Relaxed crystal structures

ThGeO4 (I41/a), relaxed in PBE:
{"group": "I4_1/a", "origin": 2, "cell": {"a": 5.19, "c": 11.613}, "sites": [["Th", "4a", 0, 0.25, 0.125], ["Ge", "4b", 0, 0.25, 0.625], ["O", "16f", 0.151, -0.0061, 0.7037]]}

AcTaO4 (I41/a), relaxed in PBE:
{"group": "I4_1/a", "origin": 2, "cell": {"a": 5.549, "c": 12.154}, "sites": [["Ac", "4a", 0, 0.25, 0.125], ["Ta", "4b", 0, 0.25, 0.625], ["O", "16f", 0.1494, 0.0069, 0.7081]]}

RaWO4 (I41/a), relaxed in PBE:
{"group": "I4_1/a", "origin": 2, "cell": {"a": 5.785, "c": 13.28}, "sites": [["Ra", "4a", 0, 0.25, 0.125], ["W", "4b", 0, 0.25, 0.625], ["O", "16f", 0.113, 0.0187, 0.7006]]}

ThSiO4 (I41/a), relaxed in PBE:
{"group": "I4_1/a", "origin": 2, "cell": {"a": 5.032, "c": 11.613}, "sites": [["Th", "4a", 0, 0.25, 0.125], ["Si", "4b", 0, 0.25, 0.625], ["O", "16f", 0.1329, 0.0014, 0.6995]]}
